Relaxed surfaces of ZnSc4HfAs6O24 (Imm2)

Miller indices refer to the conventional cell with roughly a = 6.7 Å, b = 6.7 Å, c = 18.4 Å. A slab's termination, or an adsorbate's site, needn't be the most stable one. Unless it was free, the lattice is the bulk crystal's, which may come from another functional.

A (100) slab (24 As, 4 Hf, 96 O, 16 Sc and 4 Zn atoms), relaxed in r2SCAN:
144
Lattice="6.7039 0 0 0 18.3983 0 0 0 27.6289" pbc="T T F"
O 0 3.395 7.546
O 3.352 4.268 7.532
O 0 15.617 7.548
O 3.352 16.601 7.541
O 0 9.498 7.55
O 3.352 10.434 7.567
O 1.23 5.801 8.642
O 5.474 5.801 8.642
O 2.115 14.187 8.646
O 4.589 14.187 8.646
O 2.141 1.819 8.668
O 4.563 1.819 8.668
As 3.352 3.051 8.663
As 0 4.606 8.675
O 2.12 8.051 8.703
O 4.584 8.051 8.703
As 3.352 9.234 8.727
As 0 10.72 8.676
O 1.23 11.892 8.686
O 5.474 11.892 8.686
As 3.352 15.342 8.655
As 0 16.817 8.705
O 1.287 17.914 8.737
O 5.417 17.914 8.737
Sc 0 7.721 8.819
Zn 0 1.806 8.927
Sc 3.352 6.057 8.85
Sc 3.352 12.147 8.902
Sc 0 13.883 8.869
Hf 3.352 18.33 8.873
O 3.352 4.093 10.033
O 3.352 16.405 10.024
O 0 3.677 10.103
O 0 9.672 10.058
O 3.352 10.281 10.083
O 0 15.758 10.06
O 3.352 0.373 10.9
O 0 1.164 10.878
O 3.352 6.511 10.882
O 0 7.288 10.886
O 3.352 12.727 10.879
O 0 13.383 10.908
As 0 0.03 12.131
As 3.352 1.534 12.148
O 2.097 2.636 12.129
O 4.607 2.636 12.129
Sc 0 3.057 12.124
Sc 3.352 4.586 12.114
As 0 6.125 12.13
As 3.352 7.654 12.133
O 2.05 8.709 12.121
O 4.654 8.709 12.121
Hf 0 9.221 12.115
Sc 0 15.368 12.136
Sc 3.352 16.802 12.137
O 1.258 17.293 12.127
O 5.445 17.293 12.127
O 1.274 5.045 12.153
O 5.43 5.045 12.153
Zn 3.352 10.768 12.157
O 1.239 11.092 12.156
O 5.465 11.092 12.156
As 0 12.252 12.16
As 3.352 13.795 12.166
O 2.101 14.936 12.16
O 4.603 14.936 12.16
O 3.352 0.401 13.398
O 0 1.127 13.404
O 3.352 6.548 13.395
O 0 7.291 13.361
O 3.352 12.727 13.443
O 0 13.368 13.415
O 0 3.528 14.186
O 3.352 4.169 14.214
O 0 9.601 14.231
O 3.352 10.327 14.225
O 0 15.747 14.234
O 3.352 16.49 14.268
Hf 3.352 0.022 15.514
Zn 0 1.569 15.472
O 2.113 1.893 15.473
O 4.591 1.893 15.473
As 3.352 3.053 15.469
As 0 4.596 15.463
O 1.251 5.736 15.469
O 5.453 5.736 15.469
Sc 3.352 6.169 15.493
Sc 0 7.603 15.492
O 2.093 8.094 15.501
O 4.61 8.094 15.501
As 3.352 9.23 15.498
As 0 10.733 15.481
O 1.255 11.835 15.5
O 5.449 11.835 15.5
Sc 3.352 12.257 15.505
Sc 0 13.785 15.515
O 2.078 14.244 15.476
O 4.626 14.244 15.476
As 3.352 15.324 15.499
As 0 16.853 15.496
O 1.302 17.908 15.508
O 5.402 17.908 15.508
O 3.352 4.183 16.721
O 0 9.572 16.729
O 0 15.71 16.747
O 3.352 16.487 16.743
O 0 3.528 16.75
O 3.352 10.364 16.751
O 0 1.082 17.546
O 3.352 12.876 17.526
O 3.352 0.473 17.571
O 3.352 6.558 17.568
O 0 7.205 17.605
O 0 13.292 17.596
Sc 0 2.948 18.727
Zn 3.352 11.005 18.702
Sc 3.352 4.684 18.76
Hf 0 9.131 18.756
Sc 0 15.256 18.779
Sc 3.352 16.92 18.81
As 0 0.035 18.902
O 2.122 2.693 18.942
O 4.582 2.693 18.942
As 3.352 7.618 18.924
O 2.065 8.715 18.892
O 4.639 8.715 18.892
O 1.232 17.251 18.926
O 5.472 17.251 18.926
As 3.352 1.521 18.953
O 1.237 4.988 18.983
O 5.467 4.988 18.983
As 0 6.143 18.974
O 1.211 11.018 18.961
O 5.493 11.018 18.961
As 0 12.25 18.966
As 3.352 13.805 18.954
O 2.122 15 18.987
O 4.582 15 18.987
O 3.352 0.298 20.079
O 0 1.235 20.062
O 3.352 6.417 20.081
O 0 7.402 20.088
O 3.352 12.595 20.083
O 0 13.467 20.097

A (010) slab (24 As, 4 Hf, 96 O, 16 Sc and 4 Zn atoms), relaxed in r2SCAN:
144
Lattice="6.7051 0 0 0 18.3983 0 0 0 27.6575" pbc="T T F"
O 3.353 4.235 7.478
O 0 15.656 7.531
O 0 3.303 7.589
O 0 9.551 7.572
O 3.353 10.435 7.577
O 3.353 16.64 7.613
O 2.15 1.833 8.653
O 4.555 1.833 8.653
As 3.353 3.078 8.65
As 0 4.569 8.697
O 1.281 5.653 8.705
O 5.424 5.653 8.705
O 2.114 8.006 8.681
O 4.591 8.006 8.681
As 3.353 9.179 8.684
As 0 10.754 8.697
O 1.23 11.946 8.681
O 5.475 11.946 8.681
O 2.114 14.229 8.708
O 4.592 14.229 8.708
As 3.353 15.38 8.741
As 0 16.826 8.704
O 1.235 18.016 8.717
O 5.47 18.016 8.717
Sc 3.353 6.074 8.825
Zn 0 7.847 8.828
Sc 0 1.65 8.903
Sc 3.353 12.137 8.881
Sc 0 13.871 8.883
Hf 3.353 18.344 8.94
O 3.353 4.061 10.038
O 0 3.491 10.065
O 0 9.836 10.146
O 3.353 10.246 10.061
O 0 15.797 10.06
O 3.353 16.474 10.08
O 3.353 0.477 10.892
O 0 1.125 10.926
O 3.353 6.523 10.879
O 0 7.346 10.874
O 3.353 12.638 10.915
O 0 13.384 10.909
Sc 0 3.073 12.143
Sc 3.353 4.577 12.107
O 1.257 5.039 12.117
O 5.448 5.039 12.117
As 0 6.159 12.097
As 3.353 7.651 12.125
O 2.097 8.787 12.126
O 4.608 8.787 12.126
Hf 0 9.216 12.118
Sc 3.353 10.75 12.141
As 3.353 1.543 12.197
O 2.092 2.651 12.17
O 4.613 2.651 12.17
O 1.243 11.14 12.191
O 5.462 11.14 12.191
As 0 12.292 12.182
As 3.353 13.796 12.165
O 2.066 14.861 12.158
O 4.639 14.861 12.158
Sc 0 15.39 12.159
Zn 3.353 16.75 12.206
O 1.271 17.271 12.168
O 5.434 17.271 12.168
As 0 18.373 12.18
O 0 7.311 13.345
O 0 1.108 13.433
O 3.353 6.555 13.384
O 3.353 12.663 13.415
O 0 13.387 13.443
O 3.353 0.464 13.474
O 0 3.464 14.242
O 3.353 4.188 14.215
O 0 9.663 14.184
O 3.353 10.307 14.225
O 0 15.754 14.274
O 3.353 16.51 14.313
Hf 3.353 0.017 15.54
Sc 0 1.55 15.517
O 2.109 1.941 15.466
O 4.596 1.941 15.466
As 3.353 3.093 15.475
As 0 4.597 15.493
O 1.286 5.662 15.499
O 5.419 5.662 15.499
Sc 3.353 6.191 15.499
Zn 0 7.55 15.451
O 2.082 8.072 15.489
O 4.623 8.072 15.489
As 3.353 9.174 15.478
As 0 10.742 15.46
O 1.261 11.85 15.487
O 5.444 11.85 15.487
Sc 3.353 12.272 15.515
O 2.096 14.238 15.54
O 4.609 14.238 15.54
As 0 16.85 15.533
O 1.255 17.986 15.531
O 5.45 17.986 15.531
Sc 0 13.776 15.551
As 3.353 15.358 15.56
O 0 3.439 16.742
O 3.353 4.185 16.749
O 3.353 10.324 16.732
O 0 9.676 16.766
O 0 15.722 16.779
O 3.353 16.545 16.783
O 3.353 0.637 17.511
O 0 1.046 17.597
O 3.353 6.597 17.597
O 0 7.275 17.577
O 3.353 12.69 17.592
O 0 13.26 17.619
Hf 0 9.145 18.718
Sc 0 2.937 18.777
Sc 3.353 4.672 18.774
Sc 3.353 10.85 18.754
Sc 0 15.273 18.832
Zn 3.353 17.046 18.83
O 1.239 5.03 18.949
O 5.466 5.03 18.949
As 0 6.18 18.917
O 2.118 8.816 18.94
O 4.587 8.816 18.94
As 3.353 1.555 18.961
O 2.123 2.747 18.976
O 4.582 2.747 18.976
As 3.353 7.627 18.953
O 1.202 11.032 19.005
O 5.503 11.032 19.005
As 0 12.277 19.007
As 3.353 13.768 18.961
O 2.071 14.852 18.952
O 4.634 14.852 18.952
O 1.238 17.206 18.976
O 5.467 17.206 18.976
As 0 18.378 18.973
O 0 7.44 20.045
O 3.353 0.352 20.086
O 0 1.236 20.081
O 3.353 6.456 20.126
O 3.353 12.502 20.069
O 0 13.434 20.179
